Relaxed structures from a DFT study of a free-standing 2.99 nm thick (100) film of Nb (Im-3m); 18 atomic layers

They can include metastable forms, forms that only their symmetry keeps from distorting, and reference structures, such as a clean host or a free molecule. Many lattices were held, and may come from another functional.

A film (18 Nb atoms), relaxed in PBEsol:
18
Lattice="3.3199 0 0 0 3.3199 0 0 0 43.2" pbc="T T F"
Nb 1.66 1.66 7.962
Nb 0 0 9.373
Nb 1.66 1.66 11.001
Nb 0 0 12.669
Nb 1.66 1.66 14.252
Nb 0 0 15.9
Nb 1.66 1.66 17.53
Nb 0 0 19.15
Nb 1.66 1.66 20.789
Nb 0 0 22.411
Nb 1.66 1.66 24.05
Nb 0 0 25.67
Nb 1.66 1.66 27.3
Nb 0 0 28.948
Nb 1.66 1.66 30.531
Nb 0 0 32.199
Nb 1.66 1.66 33.827
Nb 0 0 35.238

A film (18 Nb atoms), relaxed in r2SCAN:
18
Lattice="3.3199 0 0 0 3.3199 0 0 0 43.2" pbc="T T F"
Nb 1.66 1.66 7.683
Nb 0 0 9.133
Nb 1.66 1.66 10.784
Nb 0 0 12.497
Nb 1.66 1.66 14.119
Nb 0 0 15.79
Nb 1.66 1.66 17.458
Nb 0 0 19.108
Nb 1.66 1.66 20.768
Nb 0 0 22.432
Nb 1.66 1.66 24.092
Nb 0 0 25.742
Nb 1.66 1.66 27.41
Nb 0 0 29.081
Nb 1.66 1.66 30.703
Nb 0 0 32.416
Nb 1.66 1.66 34.067
Nb 0 0 35.517
